Relaxed surfaces of PdSc7PtBi7Sr16O48 (P-1)

Miller indices refer to the conventional cell with roughly a = 11.5 Å, b = 11.6 Å, c = 8.2 Å, alpha = 89.8°, beta = 90.0°, gamma = 90.0°. A slab's termination, or an adsorbate's site, needn't be the most stable one. Unless it was free, the lattice is the bulk crystal's, which may come from another functional.

A (001) slab (14 Bi, 96 O, 2 Pd, 2 Pt, 14 Sc and 32 Sr atoms), relaxed in r2SCAN with the first 74 atoms held:
160
Lattice="11.5483 0 0 0.0002 11.5915 0 0 0 31.6889" pbc="T T F"
O 10.303 1.595 11.894
O 9.983 10.359 11.879
Pt 0.01 0.019 12.132
Bi 5.784 0.019 12.132
Sc 2.862 2.883 12.136
Sc 8.704 2.889 12.146
Bi 0.01 5.815 12.132
Bi 5.784 5.815 12.132
Sc 2.865 8.741 12.118
Sc 8.706 8.747 12.129
O 1.586 1.271 12.385
O 7.032 4.162 12.449
O 1.651 7.078 12.448
O 7.433 7.081 12.429
O 1.265 10.035 12.37
O 7.402 1.291 12.473
O 1.251 4.17 12.483
O 7.044 9.974 12.456
O 11.109 0.086 14.15
Sr 0.065 2.62 14.134
Sr 0.054 8.618 14.091
Sr 2.786 11.446 14.09
Sr 8.684 11.448 14.127
O 5.321 0.108 14.17
Sr 5.814 2.732 14.162
O 3.296 2.937 14.182
O 9.129 3.024 14.179
Sr 2.845 5.621 14.155
Sr 8.633 5.633 14.152
O 5.355 5.931 14.171
O 11.115 5.976 14.17
Sr 5.811 8.551 14.155
O 9.126 8.828 14.174
O 3.287 8.871 14.176
O 7.442 1.276 15.849
O 1.254 4.162 15.84
O 1.654 1.182 15.862
O 7.023 4.158 15.889
O 1.674 7.086 15.873
O 7.456 7.065 15.898
O 1.16 9.975 15.881
O 7.047 9.966 15.869
Pd 0.015 0.029 16.207
Sc 5.789 0.029 16.207
Bi 2.886 2.928 16.221
Bi 8.675 2.915 16.198
Sc 0.015 5.825 16.207
Sc 5.789 5.825 16.207
Bi 2.903 8.734 16.216
Bi 8.692 8.722 16.193
O 4.532 1.683 16.545
O 10.418 1.674 16.532
O 4.123 4.584 16.515
O 9.904 4.563 16.54
O 4.556 7.491 16.524
O 10.324 7.487 16.573
O 4.136 10.373 16.565
O 9.925 10.467 16.551
O 2.452 2.821 18.239
O 8.291 2.778 18.237
O 0.463 5.674 18.243
O 6.224 5.718 18.243
O 2.45 8.625 18.235
O 8.283 8.712 18.232
O 6.258 11.541 18.243
Sr 2.895 0.201 18.286
Sr 8.792 0.203 18.324
Sr 11.524 3.031 18.322
Sr 5.768 3.099 18.259
Sr 2.945 6.016 18.261
Sr 8.733 6.028 18.258
Sr 5.765 8.917 18.252
Sr 11.513 9.03 18.28
O 0.469 11.563 18.264
O 7.447 1.306 7.818
O 1.67 6.933 7.758
O 7.52 7.077 7.789
O 6.976 9.969 7.768
Bi 3.025 2.915 7.937
O 7.234 4.29 7.934
O 1.042 9.863 7.865
Sc 5.876 0.047 8.122
O 1.405 1.284 8.075
Bi 8.719 2.897 8.089
Sc 5.873 5.865 8.104
Bi 2.832 8.711 8.065
Bi 8.593 8.776 8.119
O 10.282 4.34 8.226
Sc 11.499 6.028 8.194
Pd 0.02 11.571 8.209
O 4.47 7.405 8.324
O 4.504 1.555 8.39
O 4.372 4.528 8.359
O 4.182 10.308 8.363
O 10.226 7.422 8.504
O 9.953 10.29 8.549
O 10.257 1.471 8.593
Sr 2.944 0.222 10.029
O 2.553 3.012 10.006
Sr 5.769 3.08 10.016
O 0.496 5.62 10.048
Sr 3.02 5.941 10.046
Sr 8.681 5.941 10.039
Sr 5.696 8.872 10.04
Sr 0.05 2.906 10.148
O 8.347 2.857 10.11
O 6.197 5.814 10.079
O 2.48 8.571 10.082
O 8.206 8.674 10.125
O 6.234 11.525 10.082
Sr 8.742 0.17 10.169
Sr 11.525 8.976 10.156
O 0.525 11.449 10.231
O 4.529 1.656 11.781
O 9.938 4.558 11.796
O 10.324 7.445 11.761
O 4.535 7.465 11.827
O 4.166 10.35 11.768
O 4.158 4.549 11.852
O 4.103 4.595 20.035
O 9.911 4.6 20.011
O 4.628 7.546 20.022
O 10.397 7.528 19.987
O 4.132 10.404 19.967
O 9.987 10.416 20.042
O 10.35 1.618 20.114
O 4.593 1.745 20.053
Sc 2.857 2.89 20.241
Pt 0.038 0.031 20.268
Bi 5.806 0.009 20.309
Bi 0.053 5.834 20.295
Bi 5.809 5.824 20.324
Sc 2.869 8.729 20.339
Sc 8.716 2.893 20.4
Sc 8.693 8.71 20.397
O 1.64 1.255 20.505
O 1.24 10.021 20.451
O 1.244 4.119 20.603
O 6.989 4.108 20.593
O 1.762 6.998 20.563
O 7.541 6.983 20.593
O 6.994 9.913 20.598
O 7.468 1.233 20.656
Sr 11.501 8.673 22.093
Sr 2.82 11.384 22.125
Sr 8.951 11.406 22.09
Sr 11.545 2.645 22.191
Sr 5.793 2.672 22.167
Sr 2.881 5.501 22.238
Sr 8.821 5.548 22.188
Sr 5.57 8.595 22.175
O 11.449 0.016 22.267
O 5.368 0.121 22.339
O 11.254 6.006 22.331
O 3.19 8.939 22.312
O 9.12 8.948 22.326
O 3.302 2.933 22.373
O 9.061 3.076 22.361
O 5.406 5.944 22.362
O 2.237 3.312 23.303

A (001) slab (14 Bi, 96 O, 2 Pd, 2 Pt, 14 Sc and 32 Sr atoms), relaxed in r2SCAN with the first 58 atoms held:
160
Lattice="11.5483 0 0 0.0002 11.5915 0 0 0 30.0391" pbc="T T F"
O 1.654 1.182 13.479
O 7.442 1.276 13.466
O 1.254 4.162 13.457
O 7.023 4.158 13.506
O 1.674 7.086 13.49
O 7.456 7.065 13.515
O 1.16 9.975 13.498
O 7.047 9.966 13.485
Pd 0.015 0.029 13.824
Sc 5.789 0.029 13.824
Bi 2.886 2.928 13.838
Bi 8.675 2.915 13.815
Sc 0.015 5.825 13.824
Sc 5.789 5.825 13.824
Bi 2.903 8.734 13.833
Bi 8.692 8.722 13.81
O 10.418 1.674 14.149
O 4.123 4.584 14.132
O 4.556 7.491 14.141
O 4.532 1.683 14.162
O 9.904 4.563 14.157
O 10.324 7.487 14.19
O 4.136 10.373 14.182
O 9.925 10.467 14.168
O 8.283 8.712 15.849
Sr 2.895 0.201 15.903
Sr 8.792 0.203 15.941
O 2.452 2.821 15.856
O 8.291 2.778 15.854
Sr 11.524 3.031 15.939
Sr 5.768 3.099 15.875
O 0.463 5.674 15.86
O 6.224 5.718 15.86
Sr 2.945 6.016 15.878
Sr 8.733 6.028 15.875
O 2.45 8.625 15.852
Sr 5.765 8.917 15.869
Sr 11.513 9.03 15.897
O 6.258 11.541 15.86
O 0.469 11.563 15.881
O 10.328 7.479 17.547
O 4.535 1.675 17.575
O 4.145 4.568 17.602
O 9.927 4.571 17.582
O 4.546 7.487 17.582
O 4.177 10.358 17.557
O 9.993 10.378 17.645
O 10.313 1.615 17.66
Pt 0.02 0.038 17.898
Bi 5.794 0.038 17.898
Sc 2.872 2.902 17.901
Sc 8.714 2.908 17.912
Bi 0.02 5.834 17.898
Bi 5.794 5.834 17.898
Sc 2.875 8.76 17.884
Sc 8.716 8.766 17.895
O 1.275 10.054 18.136
O 1.596 1.29 18.151
O 6.211 5.647 7.637
O 2.398 2.653 7.711
O 8.469 2.709 7.731
O 0.289 5.646 7.685
O 2.391 8.603 7.682
O 8.421 8.637 7.703
O 6.255 11.54 7.681
O 0.108 0.044 7.828
Sr 2.734 6.136 7.828
Sr 6.066 3.01 7.856
Sr 8.675 6.118 7.87
Sr 6.019 8.952 7.857
Sr 0.011 9.052 7.944
Sr 2.613 0.217 7.959
Sr 8.778 0.257 7.962
Sr 0.025 2.973 7.955
O 4.592 7.535 9.335
O 4.584 1.733 9.413
O 4.018 4.663 9.398
O 4.108 10.419 9.371
O 9.821 4.65 9.506
O 10.376 7.519 9.457
Sc 2.878 2.93 9.619
Sc 2.884 8.758 9.612
O 9.954 10.416 9.602
Bi 5.774 0.041 9.704
O 10.35 1.633 9.655
Sc 8.714 2.919 9.724
Bi 5.757 5.812 9.665
Bi 11.543 5.809 9.739
Sc 8.712 8.757 9.699
Pt 11.544 0.033 9.832
O 1.603 1.218 10.039
O 1.172 4.102 10.04
O 6.946 4.091 9.995
O 1.701 7.026 10.015
O 7.463 7.035 9.974
O 6.988 9.922 10.008
O 1.222 10.026 9.956
O 7.446 1.253 10.053
O 5.37 5.936 11.731
Sr 0.057 8.588 11.737
Sr 2.82 11.431 11.748
O 5.346 0.103 11.759
O 11.097 0.088 11.848
Sr 0.066 2.626 11.797
Sr 5.804 2.724 11.79
O 3.284 2.95 11.794
O 9.111 3.051 11.813
Sr 2.848 5.603 11.772
Sr 8.629 5.633 11.775
O 11.144 5.975 11.783
Sr 5.806 8.536 11.776
O 9.111 8.815 11.801
O 3.277 8.871 11.786
Sr 8.667 11.441 11.777
O 7.396 1.31 18.247
O 7.03 4.182 18.222
O 1.64 7.101 18.245
O 7.433 7.095 18.198
O 7.043 9.997 18.238
O 1.257 4.198 18.255
O 11.043 0.145 19.792
Sr 0.047 2.704 19.93
O 3.283 2.935 19.93
O 9.075 3.018 19.94
Sr 0.034 8.627 19.903
O 9.076 8.792 19.932
O 3.288 8.858 19.919
Sr 2.808 11.476 19.901
O 5.368 0.096 19.973
Sr 5.825 2.802 20.029
Sr 2.864 5.676 20.017
Sr 8.591 5.674 20.006
O 5.416 5.91 19.969
O 11.121 5.941 19.963
Sr 5.836 8.576 20.012
Sr 8.615 11.475 19.968
O 1.546 1.3 21.514
O 1.24 10.092 21.495
O 7.339 1.364 21.693
O 1.331 4.265 21.663
O 7.126 4.261 21.702
O 1.557 7.196 21.652
O 7.361 7.181 21.704
O 7.104 10.063 21.704
Sc 5.688 0.009 21.936
Pd 11.515 0.033 21.88
Bi 2.91 2.903 21.949
Sc 5.713 5.81 21.942
Sc 11.466 5.816 21.917
Bi 2.914 8.742 21.935
Bi 8.729 2.905 21.957
Bi 8.736 8.74 21.955
O 4.144 4.554 22.143
O 9.816 10.595 22.126
O 10.507 1.764 22.169
O 9.905 4.586 22.249
O 4.51 7.468 22.154
O 4.078 10.4 22.248
O 4.523 1.674 22.253
O 10.367 7.537 22.251

A (1-10) slab (14 Bi, 96 O, 2 Pd, 2 Pt, 14 Sc and 32 Sr atoms), relaxed in r2SCAN with the first 77 atoms held:
160
Lattice="8.1489 0 0 -0.0415 16.3624 0 0 0 31.7257" pbc="T T F"
O 4.372 2.087 11.875
O 7.841 2.091 11.905
O 6.089 4.518 11.937
O 7.864 10.21 11.947
O 6.061 12.592 11.91
Sc 4.068 0.031 12.18
Bi 8.142 0.031 12.18
Bi 4.072 4.132 12.168
Sc 8.135 4.17 12.18
Pd 4.047 8.212 12.18
Pt 8.122 8.212 12.18
Bi 4.023 12.292 12.192
Sc 8.108 12.253 12.18
O 0.23 6.214 12.413
O 2.005 11.905 12.423
O 2.033 3.831 12.45
O 3.707 6.237 12.527
O 6.105 7.937 12.544
O 0.253 14.333 12.455
O 3.723 14.337 12.485
O 6.063 16.167 12.564
Sr 6.114 10.088 13.974
Sr 6.113 1.982 14.09
Sr 6.13 6.063 14.1
Sr 6.082 14.176 14.124
O 0.308 0.321 14.231
O 3.748 0.34 14.23
O 4.395 3.853 14.212
O 7.808 3.865 14.223
O 0.208 8.443 14.182
O 3.719 8.568 14.152
O 4.403 12.015 14.22
O 7.76 12.027 14.23
Sr 1.933 6.374 14.265
Sr 1.925 10.306 14.325
Sr 1.975 14.516 14.328
Sr 2.016 2.199 14.379
O 1.997 12.522 15.845
O 2.017 4.406 15.881
O 4.407 6.188 15.98
O 7.783 6.178 16.022
O 6.071 8.621 16.02
O 4.362 14.383 15.986
O 7.787 14.37 15.999
O 6.094 0.428 16.105
Sc 8.104 8.23 16.228
Sc 0.004 0.043 16.313
Bi 4.056 0.054 16.278
Sc 4.054 4.136 16.271
Bi 8.129 4.136 16.271
Bi 4.053 8.219 16.263
Sc 4.033 12.318 16.271
Bi 8.108 12.318 16.271
O 2.014 7.845 16.436
O 0.326 2.095 16.519
O 0.28 10.265 16.542
O 1.996 16.014 16.521
O 3.701 2.085 16.561
O 3.705 10.252 16.555
O 6.091 3.867 16.66
O 6.07 12.113 16.696
Sr 6.093 6.074 18.162
Sr 6.092 10.119 18.213
Sr 6.142 14.329 18.216
Sr 6.176 1.898 18.276
O 0.301 4.408 18.318
O 3.714 4.42 18.329
O 4.361 7.933 18.311
O 7.801 7.951 18.31
O 0.307 12.608 18.311
O 3.664 12.62 18.321
Sr 1.978 2.21 18.441
Sr 1.985 10.459 18.417
O 4.348 16.067 18.389
O 7.859 16.192 18.359
Sr 1.995 6.291 18.451
Sr 1.953 14.547 18.567
O 6.049 0.439 7.842
O 3.834 6.123 7.811
O 2.003 12.373 7.789
O 7.888 14.355 7.898
Bi 0.007 4.132 7.995
O 6.033 8.22 8.031
O 4.214 14.372 7.985
Bi 4.063 0.062 8.133
Bi -0.025 12.342 8.096
Sc 8.101 0.035 8.182
O 3.768 2.202 8.238
O -0.011 6.27 8.193
Bi 4.017 8.166 8.222
Sc 8.114 8.201 8.222
Sc 3.968 12.328 8.159
Sc 4.224 4.194 8.25
O 0.01 10.294 8.263
O 3.988 10.229 8.449
O 6.048 12.197 8.384
O 1.991 16.27 8.393
O 0.094 1.965 8.539
O 6.117 4.115 8.533
O 2.008 8.256 8.541
Sr 6.032 14.245 9.939
Sr 6.162 1.971 10.005
Sr 6.145 10.171 10.005
O 0.409 4.304 10.081
O 3.631 4.381 10.114
Sr 6.333 6.219 10.103
Sr 1.921 10.351 10.14
O 0.258 12.523 10.132
O 3.701 12.55 10.138
O 7.769 16.03 10.14
O 4.363 16.209 10.145
Sr 1.979 2.169 10.181
O 4.361 7.754 10.243
O 7.884 8.135 10.199
Sr 1.961 14.434 10.174
Sr 1.935 6.363 10.298
O 2.022 0.236 11.781
O 1.988 8.491 11.801
O 4.401 10.185 11.818
O 1.973 8.535 20.035
O 4.433 2.037 20.073
O 6.094 4.489 20.112
O 4.382 10.301 20.127
O 7.744 10.291 20.133
O 6.061 12.762 20.108
O 1.964 0.413 20.16
O 7.803 2.058 20.242
Sc 8.137 4.103 20.319
Pt 8.069 0.044 20.392
Pd 4.044 0.066 20.392
Bi 4.034 4.161 20.398
Bi 8.081 8.225 20.381
Sc 8.105 12.345 20.429
Bi 4.043 12.353 20.359
Sc 4.036 8.223 20.485
O 2.006 3.698 20.557
O 0.281 6.149 20.632
O 3.607 6.179 20.633
O 2.002 12.028 20.613
O 0.196 14.434 20.586
O 3.623 14.468 20.658
O 6.071 7.918 20.813
O 6.034 16.097 20.777
Sr 6.019 1.879 22.135
Sr 1.834 1.985 22.231
Sr 6.095 10.28 22.174
Sr 6.196 14.127 22.208
Sr 6.289 5.844 22.293
Sr 2.005 10.243 22.306
Sr 1.899 14.729 22.273
O 0.119 0.175 22.424
O 3.77 0.317 22.364
O 7.861 3.801 22.442
O 4.417 3.934 22.408
O 0.247 8.482 22.432
O 3.652 8.501 22.429
O 4.349 12.22 22.406
O 7.763 12.188 22.403
Sr 1.963 6.486 22.454
O 0.17 4.903 23.344

A (110) slab (14 Bi, 96 O, 2 Pd, 2 Pt, 14 Sc and 32 Sr atoms), relaxed in r2SCAN with the first 73 atoms held:
160
Lattice="8.1489 0 0 -0.0131 16.3622 0 0 0 30.2936" pbc="T T F"
O 0.335 2.022 11.906
O 3.775 2.02 11.887
O 2.031 7.788 11.913
O 0.25 10.153 11.965
O 2.046 15.948 11.961
Sc 0.032 4.103 12.192
Bi 4.083 4.067 12.18
Pt 0.014 8.151 12.189
Pd 4.089 8.151 12.189
Sc -0.003 12.198 12.186
Bi 4.094 12.234 12.197
Bi 0.008 16.332 12.189
Sc 4.082 16.332 12.189
O 6.131 0.353 12.416
O 7.927 6.148 12.413
O 4.417 6.177 12.538
O 6.146 8.513 12.465
O 4.402 14.281 12.49
O 7.842 14.28 12.472
O 2.065 4.309 12.584
O 2.056 12.406 12.572
Sr 1.974 10.228 14.034
Sr 2.044 2.11 14.074
Sr 2.022 6.349 14.058
Sr 2.037 14.414 14.133
O 0.322 0.236 14.25
O 3.791 0.266 14.246
O 4.431 3.768 14.213
O 7.856 3.781 14.226
O 0.272 8.376 14.188
O 3.749 8.49 14.164
O 4.449 11.943 14.227
O 7.824 11.985 14.237
Sr 6.211 5.998 14.275
Sr 6.172 10.063 14.345
Sr 6.134 14.125 14.349
Sr 6.151 1.905 14.412
O 6.131 7.894 15.881
O 0.376 6.086 15.997
O 3.733 6.096 15.985
O 2.059 11.837 16.009
O 0.342 14.274 16.016
O 3.755 14.285 16.003
O 6.117 16.047 15.988
O 2.065 3.62 16.073
Sc 0.028 8.135 16.23
Bi 0.028 4.045 16.279
Sc 4.102 4.045 16.279
Bi 4.113 8.124 16.269
Bi 0.021 12.226 16.279
Sc 4.096 12.226 16.279
Sc 0.015 16.317 16.328
Bi 4.078 16.328 16.29
O 6.139 4.47 16.485
O 7.849 10.177 16.543
O 6.133 12.614 16.55
O 4.471 1.993 16.574
O 7.829 2.004 16.562
O 2.074 8.404 16.57
O 4.436 10.167 16.555
O 2.074 0.195 16.678
Sr 2.054 6.184 18.146
Sr 2.057 10.327 18.21
Sr 2.02 14.389 18.214
Sr 1.994 2.092 18.284
O 0.349 4.308 18.333
O 3.774 4.322 18.346
O 4.413 7.823 18.313
O 7.882 7.853 18.309
O 0.367 12.467 18.322
O 3.743 12.509 18.332
O 4.443 15.962 18.394
O 7.92 16.075 18.371
O 6.095 16.242 7.723
O 2.034 3.775 7.85
O 3.817 6.127 7.924
O 2.023 11.956 7.883
O 0.179 6.109 7.993
O 6.093 8.008 7.956
O 0.17 14.276 7.953
O 3.867 14.276 7.98
Bi 0.022 4.072 8.144
Bi 4.106 16.315 8.141
Sc 8.066 16.299 8.128
Sc 4.042 4.117 8.175
Bi 4.084 8.13 8.2
Sc 8.093 8.122 8.224
Bi 0.005 12.239 8.152
Sc 4.028 12.252 8.192
O 2.048 0.098 8.363
O 4.204 2.02 8.408
O 8.013 2.012 8.391
O 6.113 4.187 8.404
O 2.034 8.283 8.448
O 7.998 10.187 8.407
O 6.098 12.349 8.375
O 4.193 10.17 8.463
Sr 2.015 14.37 9.927
Sr 2.034 2.111 9.965
Sr 1.991 6.205 10.014
Sr 6.12 1.928 10.147
O 3.738 4.354 10.131
Sr 1.961 10.246 10.051
O 7.842 16.088 10.107
O 0.337 4.294 10.16
O 4.428 7.792 10.241
O 7.918 7.949 10.191
Sr 6.146 9.997 10.231
O 0.315 12.493 10.168
O 3.735 12.508 10.154
Sr 6.122 14.171 10.192
O 4.414 16.073 10.153
Sr 6.222 6.048 10.253
O 6.11 3.908 11.777
O 3.758 10.127 11.831
O 6.102 12.005 11.763
Sr 6.142 10.035 18.388
Sr 6.182 1.724 18.47
Sr 6.156 5.975 18.466
Sr 6.218 14.213 18.478
O 6.138 3.707 20.037
O 6.131 11.991 20.018
O 3.735 1.911 20.086
O 2.063 7.714 20.11
O 3.739 10.183 20.116
O 2.041 15.969 20.107
O 0.276 1.941 20.216
O 0.386 10.188 20.194
Sc 0.045 4.006 20.448
Bi 4.112 4.02 20.4
Bi 0.022 8.123 20.378
Sc 4.127 8.14 20.448
Bi 4.086 12.235 20.378
Pt 0.015 16.3 20.376
Pd 4.089 16.301 20.397
Sc 0.056 12.267 20.452
O 7.941 14.32 20.525
O 7.807 6.068 20.598
O 6.149 8.585 20.572
O 6.162 0.235 20.687
O 4.464 6.064 20.678
O 4.424 14.34 20.718
O 2.086 4.231 20.815
O 2.077 12.518 20.782
Sr 2.027 1.899 22.075
Sr 2.044 14.579 22.121
Sr 2.145 6.375 22.201
Sr 2.133 10.17 22.166
Sr 6.285 2.007 22.275
Sr 6.231 10.349 22.293
Sr 6.314 14.275 22.279
O 0.233 0.05 22.407
O 3.821 0.125 22.362
O 4.47 3.769 22.438
O 7.822 3.874 22.441
Sr 6.227 5.736 22.388
O 0.329 8.259 22.44
O 3.713 8.291 22.404
O 4.392 12.004 22.416
O 7.792 12.182 22.421

A (100) slab (7 Bi, 48 O, 1 Pd, 1 Pt, 7 Sc and 16 Sr atoms), relaxed in r2SCAN with the first 32 atoms held:
80
Lattice="8.1489 0 0 -0.0273 11.5915 0 0 0 26.5904" pbc="T T F"
O 6.103 2.912 11.45
O 6.094 8.847 11.459
Sr 2.017 5.982 11.806
Bi 4.056 8.705 11.845
Sr 2.005 0.167 11.856
Sc 0.001 2.863 11.881
Bi 4.064 2.899 11.862
Sr 6.124 5.597 11.901
Sc 0.004 8.722 11.879
Sr 6.176 11.422 11.96
O 2.046 2.788 12.299
O 2.037 8.591 12.301
O 4.429 1.154 13.094
O 4.404 7.058 13.074
O 7.829 7.058 13.093
O 7.905 1.251 13.158
O 4.444 4.134 13.494
O 7.801 4.15 13.493
O 7.9 10.015 13.479
O 4.389 9.947 13.588
O 2.038 5.64 14.287
O 2.004 11.529 14.282
Pt 0.014 0 14.733
Pd 4.089 0 14.733
Sr 6.155 2.595 14.68
Bi 0.001 5.796 14.733
Sc 4.075 5.796 14.733
Sr 6.184 8.594 14.692
Sr 1.966 2.997 14.775
Sr 1.995 8.996 14.786
O 6.146 0.062 15.185
O 6.112 5.951 15.179
O 8.066 3.962 7.916
O 8.06 9.764 7.887
O 4.151 3.891 8.067
O 4.132 9.694 8.086
O 2.054 0.267 8.455
O 2.031 6.033 8.499
Sr 2.092 2.822 8.684
Sr 2.074 8.612 8.682
Sr 6.078 2.781 8.936
Sr 6.072 8.597 8.945
O 6.133 0.233 9.045
Sc 4.038 5.539 8.971
Bi 0.039 5.65 8.995
Sc 4.022 11.341 8.988
Bi 0.04 11.454 8.963
O 6.113 6.03 9.066
O 0.226 1.64 10.087
O 0.204 7.448 10.081
O 3.787 1.672 10.209
O 3.798 7.479 10.179
O 0.229 4.61 10.74
O 0.264 10.4 10.687
O 3.847 4.675 10.771
O 3.816 10.491 10.797
O 3.862 1.743 15.736
O 3.734 7.51 15.84
O 0.284 7.559 15.821
O 0.216 1.642 15.884
O 0.195 10.342 16.323
O 0.252 4.532 16.387
O 3.714 10.405 16.389
O 3.875 4.51 16.502
O 6.075 8.956 17.424
O 6.109 3.104 17.537
Sc 0.027 2.596 17.623
Bi 4.048 2.714 17.568
Sc 0.047 8.467 17.577
Bi 4.016 8.548 17.556
Sr 6.192 11.481 17.607
Sr 6.163 5.667 17.659
Sr 1.903 11.566 17.737
Sr 1.974 5.702 17.835
O 2.053 3.092 18.035
O 2.053 9.015 18.054
O 8.084 6.83 18.501
O 4.157 0.999 18.583
O 8.072 0.993 18.599
O 4.141 6.852 18.629

A (11-1) slab (14 Bi, 96 O, 2 Pd, 2 Pt, 14 Sc and 32 Sr atoms), relaxed in r2SCAN with the first 64 atoms held:
160
Lattice="14.1421 0 0 4.7195 13.3768 0 0 0 26.6257" pbc="T T F"
O 8.231 8.353 11.44
O 12.982 1.632 11.537
Sr 10.746 0.147 11.779
Sr 8.24 3.502 11.803
O 3.159 4.741 11.812
Sr 5.939 6.845 11.763
Bi 14.151 10.022 11.846
Sr 17.66 10.325 11.765
O 12.621 11.443 11.819
Pt 0 0 11.863
Sc 7.071 0 11.863
O 6.24 1.934 11.908
Sc 11.821 3.316 11.871
Bi 4.711 3.355 11.881
Sc 2.36 6.688 11.863
Bi 9.431 6.688 11.863
O 15.703 8.636 11.915
Sr 10.621 9.875 11.924
Sc 7.041 10.061 11.855
Sr 8.116 13.23 11.948
Sr 1.202 3.052 11.962
Sr 12.923 6.532 11.964
O 5.88 11.745 12.19
O 10.631 5.024 12.287
O 13.34 4.136 13.033
O 8.572 10.888 13.04
O 8.627 0.623 13.114
O 3.494 2.05 13.11
O 7.911 5.944 13.106
O 12.968 8.821 13.078
O 17.426 12.642 13.093
O 3.9 7.255 13.16
O 0.796 1.006 13.486
O 10.943 2.437 13.548
O 10.255 7.74 13.466
O 6.237 9.101 13.523
O 14.991 10.959 13.502
O 5.519 4.207 13.582
O 15.336 6.207 13.556
O 10.644 12.916 13.563
O 8.209 3.311 14.332
O 17.64 9.99 14.299
Sr 15.371 8.511 14.631
Pd 2.352 1.661 14.747
Bi 9.423 1.661 14.747
Sr 5.904 1.826 14.698
O 1.606 3.549 14.731
Bi 14.132 4.992 14.746
O 12.606 6.42 14.734
Bi 4.712 8.349 14.747
Sc 11.783 8.349 14.747
Sr 5.88 11.563 14.72
Bi 9.433 11.706 14.747
Sc 16.525 11.712 14.71
Sr 12.945 11.869 14.671
Sr 12.942 1.496 14.795
Sr 10.62 4.829 14.822
Sc 7.04 4.986 14.783
Sr 3.543 5.135 14.773
O 10.96 10.278 14.759
O 7.817 13.149 14.762
Sr 8.194 8.187 14.862
O 10.636 0.01 15.161
O 5.925 6.708 15.194
O 5.993 9.56 7.822
O 10.834 2.733 7.85
O 15.642 5.96 7.858
O 10.989 12.676 7.898
O 0.747 0.692 7.993
O 10.132 7.374 8.049
O 15.065 10.771 7.979
O 5.422 3.961 8.074
O 12.843 6.61 8.568
O 8.209 13.359 8.627
Sr 10.587 5.107 8.759
Sr 5.857 1.674 8.9
O 8.017 3.174 8.924
Sr 15.346 8.303 8.926
Sr 8.196 8.415 8.902
Sr 5.859 11.867 8.859
Sc 2.123 1.489 9.008
Sr 12.953 1.585 8.998
Bi 9.513 1.753 9
Sr 3.438 4.811 9.042
Sc 6.796 4.879 8.98
Bi 14.223 5.134 9.014
O 6.184 6.875 8.995
Sc 11.566 8.181 8.98
Bi 4.799 8.456 8.993
Sr 12.978 11.588 9.021
Bi 9.55 11.84 9.022
O 10.866 0.102 9.081
Pd 16.357 11.61 9.073
O 17.305 9.819 9.185
O 10.671 10.074 9.205
O 1.205 3.376 9.252
O 8.137 0.522 10
O 12.653 4.18 10.014
O 3.476 7.166 9.987
O 7.955 10.855 9.963
O 13.342 9.228 10.064
O 3.821 2.438 10.219
O 8.613 5.683 10.211
O 18.022 12.488 10.218
O 1.451 0.764 10.732
O 14.945 6.095 10.661
O 5.543 9.193 10.744
O 10.278 2.483 10.751
O 5.989 4.567 10.787
O 11.006 7.542 10.784
O 15.456 11.319 10.802
O 10.224 12.648 10.756
O 3.902 2.668 15.713
O 7.868 0.792 15.813
O 12.843 3.767 15.804
O 3.152 7.527 15.847
O 8.105 10.506 15.786
O 18.035 12.51 15.838
O 8.593 5.805 15.878
O 13.326 9.059 15.887
O 10.216 2.645 16.433
O 15.02 5.82 16.446
O 5.5 9.433 16.376
O 1.165 1.252 16.451
O 6.142 4.098 16.479
O 10.287 12.516 16.47
O 10.618 7.868 16.588
O 15.622 10.827 16.58
O 3.492 4.887 17.364
O 12.955 11.671 17.405
Pt 4.573 3.164 17.482
Sr 1.319 3.499 17.544
Sc 7.214 0.154 17.587
O 12.676 1.481 17.589
Sc 12.056 3.484 17.632
Bi 9.314 6.583 17.617
Sc 2.585 6.772 17.612
O 7.913 8.158 17.57
Bi 14.055 9.879 17.593
Sc 7.298 10.156 17.598
Sr 10.682 10.188 17.591
Bi 18.729 13.255 17.592
Sr 3.579 -0.001 17.733
O 10.892 5.24 17.673
Sr 5.897 6.457 17.74
Sr 13.012 6.668 17.735
O 6.187 11.983 17.735
Sr 15.291 13.35 17.706
O 5.797 1.654 17.777
Sr 8.143 3.224 17.776
Sr 3.511 9.843 17.841
O 15.397 8.347 17.997
O 13.444 4.358 18.535
O 8.679 11.033 18.531
O 8.587 1.001 18.576
O 3.253 2.339 18.585
O 3.997 7.593 18.567
O 12.634 9.05 18.739
O 17.444 12.204 18.729
O 8.079 5.519 18.791
